Relaxed structures from a DFT study of the coincidence interface of Cu(111) with O-terminated α-Al2O3(0001)

They can include metastable forms and reference structures, such as a clean host or a free molecule. Learned potentials proposed many of the starting structures, and made any amorphous part.

A slab (Al32Cu51O60), relaxed in r2SCAN with the first 20 atoms held:
143
Lattice="8.8491 2.1896 0 -6.3208 6.5688 0 0 0 29.1323" pbc="T T F"
Al -0.631 2.551 21.81
Al 3.794 3.646 21.81
Al -3.791 5.835 21.81
Al 0.633 6.93 21.81
Al 1.897 1.821 22.293
Al 6.322 2.916 22.293
Al -1.263 5.105 22.293
Al 3.161 6.2 22.293
O -1.018 1.209 23.134
O 3.406 2.304 23.134
O 0.724 2.886 23.134
O -1.599 3.557 23.134
O 5.149 3.981 23.134
O -4.179 4.494 23.134
O 2.825 4.652 23.134
O 0.246 5.588 23.134
O -2.436 6.171 23.134
O -4.76 6.841 23.134
O 1.989 7.265 23.134
O -0.335 7.936 23.134
Cu 3.161 2.534 6.602
Cu 5.681 2.542 6.585
Cu -1.892 2.552 6.556
Cu 0.648 2.559 6.602
Cu 8.206 2.556 6.578
Cu -3.162 4.742 6.556
Cu -0.619 4.737 6.585
Cu 1.908 4.749 6.578
Cu 4.426 4.737 6.556
Cu -4.438 6.939 6.602
Cu -1.894 6.916 6.578
Cu 0.633 6.93 6.597
Cu 3.158 6.942 6.585
Cu -0.607 1.841 8.606
Cu 4.426 1.772 8.639
Cu 6.939 1.814 8.646
Cu -1.912 4.012 8.596
Cu 0.675 4.035 8.639
Cu 3.166 3.98 8.606
Cu 5.7 4.024 8.596
Cu -5.73 6.224 8.639
Cu -3.189 6.211 8.606
Cu -0.617 6.191 8.646
Cu 1.898 6.216 8.646
Cu 4.432 6.185 8.596
Cu 1.897 1.821 8.714
Cu 4.499 3.227 10.598
Cu 7.024 3.314 10.596
Cu -0.621 3.371 10.598
Cu -4.507 5.434 10.598
Cu 3.155 5.392 10.596
Cu -1.96 5.514 10.596
Cu 0.62 1.112 10.813
Cu 3.151 1.069 10.813
Cu 1.922 3.282 10.813
Cu 0.632 5.463 10.77
Cu 5.69 5.47 10.826
Cu -0.636 7.664 10.77
Cu 1.904 7.662 10.77
Cu -0.853 2.245 12.619
Cu 3.64 3.991 12.619
Cu -3.415 5.796 12.619
Cu 5.98 2.885 12.667
Cu -1.066 4.824 12.667
Cu 3.306 6.512 12.667
Cu 0.633 6.93 12.699
Cu 1.897 1.821 12.818
Cu 1.266 4.391 13.176
Cu -1.882 7.652 13.176
Cu 2.516 8.748 13.176
Cu 5.69 5.47 13.305
O 1.573 0.426 14.229
O 6.007 1.505 14.224
O 3.267 2.238 14.229
O 0.851 2.799 14.229
O 7.692 3.348 14.23
O -1.552 3.703 14.243
O 5.252 3.867 14.243
O 2.851 4.798 14.23
O 0.116 5.538 14.224
O -2.322 6.076 14.23
O 4.521 6.651 14.243
O 2.098 7.178 14.224
Al -0.611 2.546 15.268
Al 3.779 3.63 15.268
Al -3.798 5.855 15.268
Al 0.633 6.93 15.279
Al 1.897 1.821 15.519
Al 6.325 2.918 15.499
Al -1.267 5.107 15.499
Al 3.162 6.196 15.499
O 0.363 1.53 16.474
O -2.009 2.204 16.459
O 4.786 2.62 16.464
O 2.412 3.295 16.474
O -0.239 3.923 16.464
O -2.802 4.815 16.459
O 4.182 5.013 16.459
O -5.176 5.488 16.464
O 1.628 5.908 16.462
O -0.749 6.579 16.462
O -3.404 7.207 16.474
O 1.02 8.302 16.462
Al 1.265 4.376 17.384
Al 5.69 5.47 17.377
Al -1.894 7.66 17.384
Al 2.529 8.754 17.384
Al -0.632 2.551 17.843
Al 3.794 3.646 17.843
Al -3.792 5.834 17.843
Al 0.633 6.93 17.847
O 1.367 0.34 18.683
O 5.792 1.436 18.68
O 3.445 2.102 18.683
O 0.88 3.021 18.683
O 7.867 3.196 18.68
O -1.794 3.627 18.678
O 5.307 4.115 18.678
O 2.631 4.722 18.68
O 0.283 5.386 18.68
O -2.278 6.304 18.68
O 4.707 6.479 18.678
O 2.145 7.399 18.68
Al 1.897 1.821 19.612
Al 6.322 2.916 19.612
Al -1.263 5.105 19.612
Al 3.162 6.2 19.612
Al 1.265 4.375 20.032
Al 5.69 5.47 20.029
Al -1.896 7.66 20.032
Al 2.53 8.755 20.032
O 2.876 0.804 20.889
O 0.528 1.482 20.889
O 7.3 1.899 20.888
O 4.953 2.577 20.889
O 2.289 3.176 20.889
O -0.285 4.089 20.889
O 6.713 4.272 20.888
O -2.633 4.766 20.888
O 4.14 5.183 20.888
O 1.792 5.861 20.888
O -0.872 6.461 20.888
O 3.553 7.555 20.889

A slab (Al32Cu52O60), relaxed in r2SCAN with the first 20 atoms held:
144
Lattice="8.8491 2.1896 0 -6.3208 6.5688 0 0 0 29.1323" pbc="T T F"
Al 1.898 1.822 21.81
Al 6.323 2.917 21.81
Al -1.262 5.107 21.81
Al 3.162 6.202 21.81
Al -0.63 2.552 22.293
Al 3.795 3.647 22.293
Al -3.79 5.837 22.293
Al 0.634 6.931 22.293
O 2.866 0.816 23.134
O 0.543 1.487 23.134
O 7.291 1.911 23.134
O 4.967 2.582 23.134
O 2.286 3.164 23.134
O -0.294 4.101 23.134
O 6.71 4.259 23.134
O -2.618 4.771 23.134
O 4.131 5.195 23.134
O 1.807 5.866 23.134
O -0.875 6.448 23.134
O 3.55 7.543 23.134
Cu 0.458 4.282 6.445
Cu -0.803 6.481 6.449
Cu -0.807 2.087 6.458
Cu 1.719 2.1 6.46
Cu 4.249 2.106 6.465
Cu 6.787 2.096 6.468
Cu -2.077 4.28 6.458
Cu 2.991 4.29 6.493
Cu 5.518 4.283 6.498
Cu -5.852 6.477 6.458
Cu -3.333 6.483 6.463
Cu 1.733 6.477 6.467
Cu 4.258 6.473 6.49
Cu 0.456 1.362 8.511
Cu 2.979 1.385 8.503
Cu 5.512 1.376 8.487
Cu -3.329 3.546 8.544
Cu -0.816 3.542 8.495
Cu 6.793 3.547 8.531
Cu 1.712 3.558 8.504
Cu -4.588 5.747 8.522
Cu -2.068 5.743 8.479
Cu 0.469 5.735 8.476
Cu 1.75 7.94 8.506
Cu 4.247 3.567 8.555
Cu 2.998 5.754 8.552
Cu -0.8 4.991 10.513
Cu -2.09 7.226 10.521
Cu 0.471 7.205 10.483
Cu 1.712 0.645 10.564
Cu -2.08 2.805 10.618
Cu 0.443 2.827 10.558
Cu 2.989 2.841 10.598
Cu 5.507 2.834 10.579
Cu 8.07 2.81 10.628
Cu -3.318 5.002 10.573
Cu 1.742 4.996 10.577
Cu 3.018 7.236 10.625
Cu 4.255 5.018 10.672
Cu -0.815 6.45 12.408
Cu 6.707 2.047 12.529
Cu 1.701 2.125 12.527
Cu -3.405 6.421 12.515
Cu 1.713 6.499 12.523
Cu -0.804 2.139 12.632
Cu -2.015 4.293 12.642
Cu 0.527 4.34 12.613
Cu 2.979 4.3 12.748
Cu 4.278 6.498 12.714
Cu 5.519 4.423 12.797
Cu -6.076 6.501 13.103
O 5.331 2.731 13.737
Cu 4.183 1.481 14.085
O 0.509 1.659 14.127
O -1.937 2.215 14.236
O 2.874 2.866 14.161
O -0.296 4.056 14.242
O -2.765 4.812 14.27
O 4.098 4.965 14.27
O 1.612 5.834 14.278
O -0.871 6.702 14.288
O -3.567 7.079 14.323
O 3.687 7.528 14.271
O 1.168 8.329 14.283
Al 6.481 2.96 15.202
Al -1.291 5.155 15.238
Al 3.1 6.155 15.234
Al 1.86 1.771 15.291
Al -0.609 2.648 15.447
Al -3.817 5.735 15.544
Al 0.66 6.936 15.46
Al 3.787 3.711 15.635
O 5.934 1.585 16.391
O 0.938 2.869 16.412
O 5.369 3.93 16.409
O 1.506 0.437 16.488
O 3.304 2.158 16.462
O 7.754 3.313 16.454
O -1.643 3.762 16.473
O 2.737 4.824 16.491
O 0.095 5.49 16.463
O -2.281 6.132 16.485
O 4.513 6.494 16.486
O 2.169 7.21 16.479
Al -3.142 3.279 17.381
Al 1.23 4.391 17.389
Al -1.87 7.655 17.395
Al 2.526 8.753 17.381
Al 6.335 2.921 17.811
Al -1.273 5.11 17.828
Al 3.159 6.205 17.848
Al 1.9 1.811 17.865
O 0.384 1.358 18.68
O -2.176 2.269 18.665
O 4.82 2.454 18.656
O 2.245 3.364 18.671
O -0.106 4.032 18.67
O -2.778 4.636 18.681
O 4.325 5.113 18.668
O -5.338 5.558 18.686
O 1.647 5.73 18.686
O -0.907 6.655 18.672
O -3.252 7.317 18.688
O 1.16 8.411 18.661
Al -0.634 2.554 19.612
Al 3.796 3.644 19.61
Al -3.79 5.834 19.618
Al 0.636 6.935 19.613
Al 1.266 4.379 20.035
Al 5.688 5.47 20.03
Al -6.317 6.568 20.033
Al -1.893 7.659 20.036
O -1.024 1.197 20.882
O 3.403 2.292 20.882
O 0.739 2.891 20.884
O -1.609 3.569 20.882
O 5.165 3.983 20.882
O -4.183 4.479 20.886
O 2.818 4.663 20.884
O 0.24 5.577 20.885
O -2.42 6.174 20.887
O -4.767 6.854 20.888
O 2.003 7.272 20.885
O -0.343 7.951 20.882

A slab (Al32Cu52O60), relaxed in r2SCAN with the first 20 atoms held:
144
Lattice="8.8491 2.1896 0 -6.3208 6.5688 0 0 0 29.1323" pbc="T T F"
Al 1.898 1.823 21.81
Al 6.323 2.918 21.81
Al -1.262 5.108 21.81
Al 3.162 6.203 21.81
Al -0.63 2.553 22.293
Al 3.794 3.648 22.293
Al -3.791 5.838 22.293
Al 0.634 6.933 22.293
O 2.866 0.817 23.134
O 0.543 1.488 23.134
O 7.291 1.912 23.134
O 4.967 2.583 23.134
O 2.285 3.165 23.134
O -0.294 4.102 23.134
O 6.71 4.26 23.134
O -2.618 4.772 23.134
O 4.131 5.196 23.134
O 1.807 5.867 23.134
O -0.875 6.449 23.134
O 3.55 7.544 23.134
Cu -0.627 1.813 6.542
Cu 1.898 1.823 6.548
Cu 4.418 1.83 6.524
Cu 6.955 1.823 6.528
Cu -1.895 4.011 6.543
Cu 0.632 4.002 6.524
Cu 3.152 4.015 6.542
Cu 5.689 4.015 6.543
Cu -5.677 6.207 6.524
Cu -3.151 6.211 6.542
Cu -0.63 6.203 6.528
Cu 1.898 6.203 6.528
Cu 4.429 6.203 6.543
Cu 0.638 1.085 8.597
Cu 3.168 1.101 8.597
Cu -3.158 3.283 8.596
Cu -0.638 3.26 8.579
Cu 1.889 3.284 8.597
Cu 4.411 3.301 8.579
Cu 6.954 3.273 8.591
Cu 0.641 5.449 8.552
Cu -4.399 5.477 8.579
Cu -1.885 5.477 8.591
Cu 3.154 5.479 8.591
Cu -0.654 7.668 8.552
Cu 1.915 7.68 8.552
Cu 0.634 6.933 10.507
Cu 5.628 2.575 10.605
Cu -0.617 4.678 10.605
Cu 3.212 6.976 10.605
Cu -1.917 2.536 10.669
Cu 0.633 2.556 10.654
Cu 3.165 2.553 10.654
Cu 8.233 2.552 10.697
Cu -3.132 4.732 10.669
Cu 1.89 4.731 10.697
Cu 4.423 4.771 10.669
Cu -4.425 6.93 10.654
Cu -1.901 6.946 10.697
Cu 6.76 1.785 12.501
Cu -0.5 6.053 12.501
Cu 1.963 6.39 12.501
Cu 1.898 1.823 12.608
Cu -0.656 1.99 12.678
Cu 3.319 3.952 12.678
Cu -3.29 6.097 12.678
Cu -1.875 3.996 12.775
Cu 5.666 4.005 12.775
Cu 4.431 6.228 12.775
Cu 4.448 1.337 13.2
Cu 1.045 4.275 13.2
Cu -6.119 6.428 13.2
O 0.444 1.55 14.219
O -1.982 2.148 14.229
O 4.9 2.768 14.247
O 2.388 3.22 14.219
O -0.421 3.951 14.247
O -2.763 4.869 14.229
O 4.119 5.022 14.229
O -5.105 5.32 14.247
O -3.458 7.269 14.219
O 1.647 5.88 14.286
O -0.784 6.581 14.286
O 1.039 8.336 14.286
Al 1.898 1.823 15.266
Al 6.378 2.922 15.265
Al -1.293 5.153 15.265
Al 3.138 6.153 15.265
Al -0.642 2.574 15.516
Al 3.818 3.648 15.516
Al -3.802 5.817 15.516
Al 0.634 6.933 15.473
O 1.505 0.451 16.451
O 5.945 1.556 16.465
O 3.284 2.17 16.451
O 0.906 2.85 16.451
O 7.72 3.284 16.479
O -1.661 3.753 16.474
O 5.349 3.941 16.474
O 2.78 4.81 16.479
O 0.106 5.462 16.465
O -2.277 6.135 16.479
O 4.535 6.535 16.474
O 2.171 7.211 16.465
Al 4.435 1.098 17.379
Al -3.158 3.283 17.388
Al 1.258 4.384 17.379
Al 2.53 8.747 17.379
Al 1.898 1.823 17.843
Al 6.324 2.921 17.841
Al -1.266 5.108 17.841
Al 3.164 6.2 17.841
O 0.388 1.354 18.679
O -2.176 2.273 18.689
O 4.81 2.45 18.68
O 2.246 3.366 18.679
O -0.101 4.032 18.68
O -2.775 4.639 18.689
O 4.324 5.127 18.689
O -5.336 5.557 18.68
O 1.65 5.732 18.682
O -0.914 6.653 18.682
O -3.261 7.32 18.679
O 1.165 8.413 18.682
Al -0.629 2.553 19.612
Al 3.793 3.648 19.612
Al -3.79 5.839 19.612
Al 0.634 6.933 19.61
Al -3.158 3.283 20.033
Al 1.266 4.378 20.029
Al -6.319 6.567 20.029
Al -1.894 7.663 20.029
O -1.019 1.197 20.891
O 3.404 2.292 20.89
O 0.74 2.893 20.89
O -1.608 3.569 20.893
O 5.163 3.988 20.893
O -4.181 4.483 20.893
O 2.814 4.663 20.891
O 0.243 5.577 20.89
O -2.421 6.179 20.891
O -4.77 6.854 20.89
O 2.004 7.272 20.89
O -0.345 7.949 20.89

A slab (Al32Cu54O60), relaxed in r2SCAN with the first 20 atoms held:
146
Lattice="8.8491 2.1896 0 -6.3208 6.5688 0 0 0 29.1323" pbc="T T F"
Al -0.632 2.555 21.81
Al 3.792 3.649 21.81
Al -3.792 5.839 21.81
Al 0.632 6.934 21.81
Al 1.896 1.825 22.293
Al 6.321 2.919 22.293
Al -1.264 5.109 22.293
Al 3.16 6.204 22.293
O -1.019 1.213 23.134
O 3.405 2.308 23.134
O 0.723 2.89 23.134
O -1.6 3.561 23.134
O 5.148 3.985 23.134
O -4.18 4.497 23.134
O 2.824 4.656 23.134
O 0.245 5.592 23.134
O -2.437 6.174 23.134
O -4.761 6.845 23.134
O 1.988 7.269 23.134
O -0.336 7.94 23.134
Cu -0.177 2.103 6.233
Cu 4.857 2.099 6.215
Cu 7.389 2.1 6.181
Cu -3.989 4.299 6.227
Cu 3.584 4.295 6.235
Cu 6.122 4.298 6.197
Cu -5.243 6.493 6.241
Cu -0.191 6.462 6.217
Cu 2.325 6.483 6.208
Cu 2.349 2.102 6.304
Cu -1.446 4.288 6.255
Cu 1.084 4.274 6.255
Cu -2.709 6.485 6.275
Cu 4.836 3.571 8.231
Cu 7.394 3.561 8.211
Cu -0.197 7.913 8.213
Cu 2.318 7.951 8.242
Cu 1.077 1.373 8.325
Cu -0.174 3.545 8.309
Cu -2.73 3.564 8.256
Cu 1.073 5.718 8.268
Cu -3.985 5.764 8.286
Cu -1.446 5.75 8.314
Cu 3.568 5.77 8.251
Cu 3.632 1.385 8.352
Cu 2.342 3.55 8.377
Cu 6.09 2.802 10.156
Cu -0.221 0.638 10.339
Cu -1.468 2.804 10.298
Cu -2.732 5.024 10.343
Cu 4.79 5.05 10.267
Cu 1.047 7.149 10.262
Cu 3.572 7.238 10.31
Cu 2.38 0.67 10.38
Cu -0.192 4.98 10.376
Cu 2.296 5.014 10.415
Cu 1.075 2.825 10.482
Cu 3.635 2.835 10.507
Cu -1.43 7.224 10.458
Cu 5.982 4.147 12.113
Cu 7.136 2.009 12.157
Cu -1.472 4.218 12.32
Cu -4.044 4.301 12.326
Cu -5.195 6.531 12.304
Cu -0.237 2.078 12.431
Cu 3.523 4.368 12.436
Cu -2.698 6.42 12.437
Cu -0.219 6.352 12.429
Cu 2.293 6.55 12.355
Cu 2.296 2.158 12.538
Cu 4.761 1.959 12.943
Cu 1.148 4.384 13.117
O -1.353 1.602 14.133
O 6.418 1.642 14.132
O 0.86 2.758 14.144
O 3.239 2.095 14.241
Cu 8.393 2.208 14.215
O 5.081 3.65 14.153
O -1.433 3.959 14.24
O 2.8 4.725 14.213
Cu 5.962 5.178 14.248
O 0.122 5.627 14.196
O -4.928 6.889 14.238
O 2.25 7.008 14.249
O -2.353 6.224 14.258
O 4.65 6.493 14.282
Al 3.662 3.54 15.23
Al -3.799 5.817 15.208
Al -0.531 2.734 15.265
Al 0.71 6.887 15.251
Al 1.875 1.762 15.442
Al -1.277 5.272 15.458
Al 3.211 6.111 15.495
Al 6.26 2.917 15.561
O 0.326 1.546 16.41
O -2.041 2.256 16.408
O 4.199 4.951 16.441
O -5.175 5.456 16.448
O -0.71 6.659 16.443
O 1.074 8.339 16.406
O 4.754 2.592 16.454
O 2.367 3.257 16.46
O -0.245 4.001 16.482
O -2.785 4.827 16.455
O 1.65 5.907 16.483
O -3.438 7.19 16.464
Al -3.168 3.302 17.402
Al 1.272 4.38 17.395
Al -6.296 6.571 17.392
Al -1.92 7.651 17.388
Al -0.633 2.573 17.844
Al 3.794 3.638 17.836
Al -3.793 5.837 17.813
Al 0.636 6.926 17.853
O 7.861 3.206 18.646
O 1.366 0.348 18.663
O 5.795 1.447 18.66
O 3.441 2.1 18.675
O 0.879 3.021 18.672
O -1.799 3.633 18.675
O 5.31 4.115 18.662
O 2.636 4.72 18.669
O 0.284 5.391 18.684
O -2.277 6.304 18.662
O 4.701 6.484 18.664
O 2.146 7.409 18.671
Al 1.896 1.823 19.614
Al 6.322 2.92 19.611
Al -1.266 5.112 19.616
Al 3.161 6.202 19.612
Al 4.424 1.097 20.035
Al -3.16 3.284 20.04
Al 1.263 4.379 20.041
Al -6.319 6.567 20.036
O 2.872 0.805 20.877
O 0.524 1.488 20.875
O 7.298 1.901 20.874
O 4.951 2.585 20.877
O 2.289 3.178 20.881
O -0.289 4.091 20.882
O 6.717 4.273 20.876
O -2.636 4.774 20.878
O 4.137 5.184 20.877
O 1.792 5.868 20.879
O -0.871 6.467 20.878
O 3.556 7.558 20.876

A slab (Al32Cu56O60), relaxed in r2SCAN with the first 20 atoms held:
148
Lattice="8.8491 2.1896 0 -6.3208 6.5688 0 0 0 29.1323" pbc="T T F"
Al -0.632 2.555 21.81
Al 3.792 3.649 21.81
Al -3.792 5.839 21.81
Al 0.632 6.934 21.81
Al 1.896 1.825 22.293
Al 6.321 2.919 22.293
Al -1.264 5.109 22.293
Al 3.16 6.204 22.293
O -1.019 1.213 23.134
O 3.405 2.308 23.134
O 0.723 2.89 23.134
O -1.6 3.561 23.134
O 5.148 3.985 23.134
O -4.18 4.497 23.134
O 2.824 4.656 23.134
O 0.245 5.592 23.134
O -2.437 6.174 23.134
O -4.761 6.845 23.134
O 1.988 7.269 23.134
O -0.336 7.94 23.134
Cu 1.058 0.742 5.944
Cu -2.726 2.93 5.889
Cu -0.192 2.942 5.899
Cu 2.328 2.94 5.913
Cu 4.857 2.924 5.894
Cu 7.386 2.925 5.908
Cu -4.004 5.118 5.933
Cu -1.474 5.121 5.925
Cu 1.066 5.135 5.921
Cu 3.59 5.128 5.907
Cu -2.739 7.303 5.935
Cu -0.213 7.296 5.94
Cu 2.314 7.314 5.947
Cu -1.441 2.205 7.914
Cu 3.592 2.208 7.941
Cu 6.127 2.188 7.934
Cu -0.178 4.424 7.942
Cu 4.858 4.386 7.918
Cu 1.069 2.221 7.955
Cu 8.642 2.202 8
Cu -2.735 4.365 7.956
Cu 2.336 4.415 7.959
Cu -4.005 6.56 7.984
Cu -1.495 6.566 8.002
Cu 1.044 6.586 8.017
Cu 3.565 6.586 7.969
Cu -1.346 3.69 9.937
Cu 6.159 3.658 9.916
Cu -0.157 1.471 10.036
Cu 2.34 1.454 9.972
Cu 4.872 1.518 10.004
Cu 1.108 3.701 10.028
Cu 3.588 3.689 10.001
Cu 4.756 5.831 9.99
Cu -2.764 5.709 10.073
Cu -5.269 5.823 10.103
Cu -0.288 5.912 10.118
Cu 2.292 5.88 10.102
Cu 1.067 8.049 10.107
Cu -2.643 3.04 11.728
Cu -2.668 7.194 11.882
Cu 2.428 2.834 12.003
Cu -0.131 2.963 12.02
Cu 4.898 3.089 11.975
Cu 7.385 3.054 12.044
Cu 0.922 5.25 12.046
Cu 1.221 0.687 12.06
Cu -4.037 4.995 12.222
Cu 3.442 5.115 12.211
Cu 2.287 7.347 12.219
Cu -0.209 7.465 12.183
Cu -1.502 5.13 12.626
O 0.363 2.484 13.887
O 4.841 3.496 13.937
Cu 4.331 1.531 14.008
Cu 1.41 3.963 14.036
Cu 5.783 5.06 14.02
Cu -0.072 0.435 14.071
O 2.733 2.494 14.199
O 7.184 3.541 14.19
O -4.187 4.401 14.165
O 2.888 4.982 14.197
O 0.236 5.42 14.169
O -2.201 6.242 14.24
O -4.605 6.952 14.191
O 2.205 7.331 14.221
O -0.194 7.967 14.164
O -1.616 3.9 14.273
Al -0.798 2.619 15.244
Al -3.69 5.804 15.174
Al 0.734 6.856 15.16
Al 3.649 3.716 15.254
Al 3.222 6.292 15.422
Al -1.22 5.177 15.505
Al 1.864 1.716 15.589
Al 6.269 2.793 15.552
O 0.28 1.508 16.363
O 4.704 2.594 16.375
O -0.234 3.911 16.427
O 4.197 5.022 16.399
O -5.129 5.522 16.425
O 1.673 5.902 16.42
O -0.696 6.608 16.442
O -3.362 7.198 16.45
O 1.053 8.284 16.433
O -2.088 2.185 16.459
O 2.35 3.289 16.473
O -2.769 4.825 16.458
Al 1.252 4.398 17.4
Al 5.67 5.487 17.397
Al -1.882 7.646 17.408
Al 2.537 8.739 17.392
Al -3.783 5.835 17.816
Al 0.645 6.936 17.809
Al -0.648 2.557 17.854
Al 3.776 3.649 17.857
O 1.37 0.36 18.631
O 5.798 1.453 18.636
O 0.875 3.017 18.65
O 7.863 3.194 18.645
O 5.298 4.111 18.648
O 0.277 5.393 18.647
O 3.44 2.099 18.654
O -1.802 3.636 18.66
O 2.625 4.733 18.659
O -2.273 6.306 18.661
O 4.698 6.484 18.65
O 2.153 7.399 18.65
Al 1.893 1.823 19.613
Al 6.319 2.919 19.612
Al -1.263 5.112 19.615
Al 3.16 6.207 19.615
Al 8.847 2.189 20.039
Al -3.162 3.287 20.045
Al 1.264 4.381 20.046
Al -1.898 7.662 20.047
O 2.867 0.802 20.863
O 0.522 1.492 20.86
O 7.293 1.897 20.86
O 4.948 2.587 20.862
O 2.295 3.178 20.861
O -0.291 4.087 20.862
O 6.719 4.273 20.86
O -2.636 4.778 20.866
O 4.133 5.182 20.864
O 1.788 5.874 20.864
O -0.863 6.465 20.863
O 3.56 7.561 20.86

A periodic cell (Al32Cu89O60), relaxed in r2SCAN with the first 33 atoms held:
181
Lattice="8.8491 2.1896 0 -6.3208 6.5688 0 -5.0566 1.4597 24.2337" pbc="T T T"
Cu 1.896 1.819 0.539
Cu 5.597 3.849 0.828
Cu -1.712 4.009 0.828
Cu 4.332 6.357 0.828
Cu -0.699 1.778 1.032
Cu 3.159 4.087 1.032
Cu -3.091 6.16 1.032
Cu 4.365 1.782 1.133
Cu 0.694 3.975 1.133
Cu -0.582 6.178 1.132
Cu -5.691 6.268 1.133
Cu 1.888 6.25 1.132
Cu 0.591 8.354 1.132
Al -5.668 4.018 22.467
Al -1.266 5.08 22.467
Al -8.868 7.306 22.467
Al -4.425 8.387 22.482
Al -0.605 2.544 22.691
Al 3.775 3.622 22.691
Al -3.803 5.859 22.691
Al 0.632 6.928 22.712
O 2.324 3.228 23.61
O -3.418 7.313 23.61
O -5.859 8.053 23.61
O -4.717 2.909 23.672
O -0.275 4.016 23.672
O -2.702 4.812 23.672
O -5.242 5.408 23.672
O -8.383 8.683 23.672
O -1.436 9.169 23.672
O -7.062 3.786 23.754
O -7.97 6.215 23.754
O -0.77 6.403 23.754
Cu -3.16 3.278 2.87
Cu 0.624 1.13 3.07
Cu -0.647 3.282 3.068
Cu 1.936 3.264 3.07
Cu 4.436 3.289 3.068
Cu 6.921 3.291 3.074
Cu -1.891 5.434 3.074
Cu -4.421 5.453 3.068
Cu 3.187 5.489 3.074
Cu -3.192 7.63 3.07
Cu 0.653 5.464 3.152
Cu -0.646 7.641 3.152
Cu 1.889 7.678 3.152
Cu 3.172 2.529 5.14
Cu -1.906 2.567 5.101
Cu 0.643 2.568 5.14
Cu -3.172 4.72 5.101
Cu 4.445 4.737 5.101
Cu -4.447 6.927 5.14
Cu 5.685 2.537 5.163
Cu -0.62 4.74 5.163
Cu 1.931 4.738 5.171
Cu -1.913 6.898 5.171
Cu 0.632 6.928 5.214
Cu 3.153 6.937 5.163
Cu -6.97 6.957 5.171
Cu 1.896 1.819 7.219
Cu -0.623 1.862 7.209
Cu -4.447 3.998 7.169
Cu -1.894 4.032 7.169
Cu 0.665 4.024 7.234
Cu 3.194 3.979 7.209
Cu 5.708 3.994 7.169
Cu -5.719 6.218 7.234
Cu -3.203 6.184 7.209
Cu -1.899 8.351 7.234
Cu -0.639 6.194 7.26
Cu 1.903 6.194 7.26
Cu 0.632 8.395 7.26
Cu -3.16 3.278 9.134
Cu -1.8 1.157 9.292
Cu 4.536 3.222 9.273
Cu 1.937 3.255 9.319
Cu -0.639 3.402 9.273
Cu -4.529 5.4 9.273
Cu 3.172 5.351 9.292
Cu -2.003 5.517 9.292
Cu 0.602 5.493 9.338
Cu -3.201 7.634 9.319
Cu 1.89 7.619 9.338
Cu -5.689 7.704 9.319
Cu -0.596 7.671 9.338
Cu 1.896 1.819 11.419
Cu -0.659 2.42 11.429
Cu 3.695 3.731 11.429
Cu 1.27 4.372 11.407
Cu -3.667 5.874 11.429
Cu -6.323 6.568 11.407
Cu 0.632 6.928 11.428
Cu -1.9 7.653 11.407
Cu 6.19 2.871 11.457
Cu -3.16 3.278 11.46
Cu -5.659 4.143 11.457
Cu -1.162 5.01 11.457
Cu -3.613 1.873 13.426
Cu 0.836 2.956 13.403
Cu -1.717 3.589 13.426
Cu -4.151 4.373 13.426
Cu 2.686 4.743 13.423
Cu -6.749 5.168 13.43
Cu 0.271 5.441 13.43
Cu -2.287 6.242 13.423
Cu -4.879 6.901 13.403
Cu -7.352 7.609 13.423
Cu -0.475 7.984 13.43
Cu -2.91 8.737 13.403
O -2.029 2.134 14.801
O -4.717 2.87 14.801
O 2.396 3.233 14.786
O -0.289 3.959 14.797
O -2.735 4.831 14.801
O -5.185 5.425 14.797
O 1.687 5.93 14.806
O -7.881 6.151 14.806
O -0.759 6.513 14.806
O -3.449 7.247 14.786
O -5.9 8.113 14.786
O -1.479 9.21 14.797
Al -5.686 4.013 15.816
Al -1.262 5.098 15.816
Al -8.855 7.293 15.816
Al -4.425 8.387 15.802
Al -0.631 2.544 16.036
Al 3.788 3.645 16.036
Al -3.789 5.836 16.036
Al 0.632 6.928 16.046
O -3.528 1.74 17.027
O 0.9 2.835 17.022
O -1.644 3.729 17.027
O -4.309 4.366 17.027
O 2.777 4.829 17.029
O -6.686 5.025 17.032
O 0.115 5.458 17.032
O -2.258 6.119 17.029
O -4.807 7.016 17.022
O -7.472 7.645 17.029
O -0.382 8.11 17.032
O -3.046 8.742 17.022
Al -3.16 3.278 17.916
Al 1.263 4.371 17.92
Al -6.319 6.563 17.92
Al -1.897 7.659 17.92
Al -5.691 4.007 18.384
Al -1.265 5.105 18.384
Al -8.847 7.292 18.384
Al -4.425 8.387 18.377
O -2.184 2.268 19.241
O -4.524 2.938 19.241
O 2.241 3.365 19.233
O -0.101 4.038 19.244
O -2.774 4.629 19.241
O -5.348 5.548 19.244
O -3.257 7.316 19.233
O -5.936 7.912 19.233
O -1.503 9.007 19.244
O 1.651 5.727 19.253
O -7.687 6.221 19.253
O -0.917 6.645 19.253
Al -0.629 2.548 20.124
Al 3.791 3.641 20.124
Al -3.793 5.835 20.124
Al 0.632 6.928 20.138
Al -3.16 3.278 20.582
Al 1.267 4.371 20.592
Al -6.32 6.567 20.592
Al -1.9 7.656 20.592
O 0.749 2.865 21.43
O -4.757 6.87 21.43
O -2.944 8.857 21.43
O -3.677 1.783 21.459
O -1.607 3.578 21.459
O -4.197 4.474 21.459
O 2.821 4.695 21.456
O -6.837 5.074 21.487
O 0.233 5.564 21.487
O -2.396 6.148 21.456
O -7.378 7.75 21.456
O -0.349 7.955 21.487
